Relaxed point defects in ZnHf4N3 (P63/mmc)

Each is one defect in a periodic cell, named by the atoms that it adds and removes. Nearby atoms may have rearranged, and its site needn't be the most stable one. Unless it was free, the lattice is the bulk crystal's, which may come from another functional.

P in place of one N atom (Hf56N41PZn14), relaxed in r2SCAN:
112
Lattice="-8.0186 -2.7777 0 6.4149 -5.5555 0 0 0 24.2876" pbc="T T T"
N -1.602 -8.33 0.004
N -3.206 -5.559 0.004
N -0.004 -5.555 0.004
N 3.212 -5.553 0.009
N -4.815 -2.775 0.009
N -1.604 -2.782 0.009
N 1.604 -2.778 0.013
Hf -1.604 -6.481 1.352
Hf 1.602 -6.483 1.356
Hf -6.415 -3.703 1.358
Hf -3.206 -3.705 1.356
Hf -0.001 -3.704 1.358
Hf 3.208 -3.704 1.358
Hf -1.604 -0.924 1.356
N -0.002 -7.406 2.602
N -4.812 -4.63 2.601
N -1.604 -4.632 2.602
N 1.604 -4.629 2.601
N 4.813 -4.629 2.602
N -3.207 -1.852 2.599
N 0 -1.852 2.601
Hf -3.208 -5.555 3.869
Hf 0.001 -5.555 3.869
Hf 3.208 -5.557 3.863
Hf -4.811 -2.777 3.863
Hf -1.605 -2.778 3.863
Hf 1.604 -2.778 3.868
Hf 0 -0.001 3.869
Zn -1.604 -6.481 6.058
Zn 1.616 -6.487 6.059
Zn -6.403 -3.703 6.06
Zn -3.209 -3.69 6.059
Zn -0.007 -3.693 6.06
Zn 3.202 -3.714 6.06
Zn -1.615 -0.934 6.059
Hf -3.205 -5.555 8.248
Hf -0.001 -5.557 8.248
Hf 6.414 -5.554 8.248
Hf 3.208 -5.556 8.256
Hf -4.811 -2.777 8.256
Hf -1.605 -2.778 8.256
Hf 1.604 -2.778 8.251
N -0.005 -7.407 9.519
N -4.812 -4.629 9.518
N -1.602 -4.634 9.519
N 1.604 -4.629 9.518
N 4.814 -4.626 9.519
N -3.207 -1.852 9.514
N 0 -1.852 9.518
Hf -1.604 -6.481 10.781
Hf 1.604 -6.479 10.761
Hf -6.42 -3.707 10.762
Hf -3.209 -3.704 10.761
Hf 0.005 -3.706 10.762
Hf 3.207 -3.698 10.762
Hf -1.602 -0.927 10.761
N -3.222 -5.552 12.111
N 3.196 -5.56 12.11
N 0.01 -5.545 12.111
N -4.801 -2.785 12.11
N -1.602 -2.765 12.11
N 1.604 -2.778 12.118
N 0.004 -0.014 12.111
Hf 0.042 -7.423 13.441
Hf 4.776 -4.658 13.441
Hf -1.611 -4.585 13.441
Hf -4.802 -4.634 13.469
Hf 1.595 -4.635 13.469
Hf -3.207 -1.852 13.47
Hf -0.001 -1.842 13.469
N 1.618 -6.467 14.732
N -6.411 -3.712 14.714
N -3.227 -3.699 14.732
N 0.005 -3.696 14.714
N 3.199 -3.703 14.714
N -1.598 -0.945 14.732
P -1.604 -6.481 14.984
Hf 3.231 -5.561 15.972
Hf -4.818 -2.755 15.972
Hf -1.62 -2.795 15.972
Hf 1.604 -2.778 15.952
Hf -3.398 -5.468 16.196
Hf 0.171 -5.435 16.196
Hf 0.019 -0.209 16.196
Zn -5.174 -4.424 18.247
Zn 1.963 -4.418 18.247
Zn 0.003 -2.269 18.247
Zn -3.207 -1.852 18.217
Zn 0.166 -7.405 18.256
Zn 4.73 -4.775 18.256
Zn -1.688 -4.486 18.256
Hf -3.236 -5.564 20.367
Hf 0.007 -5.526 20.367
Hf 0.022 -0.021 20.367
Hf 3.199 -5.574 20.479
Hf -4.791 -2.776 20.479
Hf -1.615 -2.761 20.479
Hf 1.604 -2.778 20.501
N -1.604 -6.481 21.655
N 1.579 -6.474 21.71
N -6.415 -3.692 21.722
N -3.201 -3.729 21.71
N -0.01 -3.709 21.722
N 3.217 -3.709 21.722
N -1.585 -0.908 21.71
Hf -0.005 -7.401 22.938
Hf -1.606 -4.637 22.938
Hf 4.819 -4.628 22.938
Hf -4.804 -4.629 22.961
Hf 1.601 -4.636 22.961
Hf -3.207 -1.852 22.96
Hf -0.004 -1.846 22.961
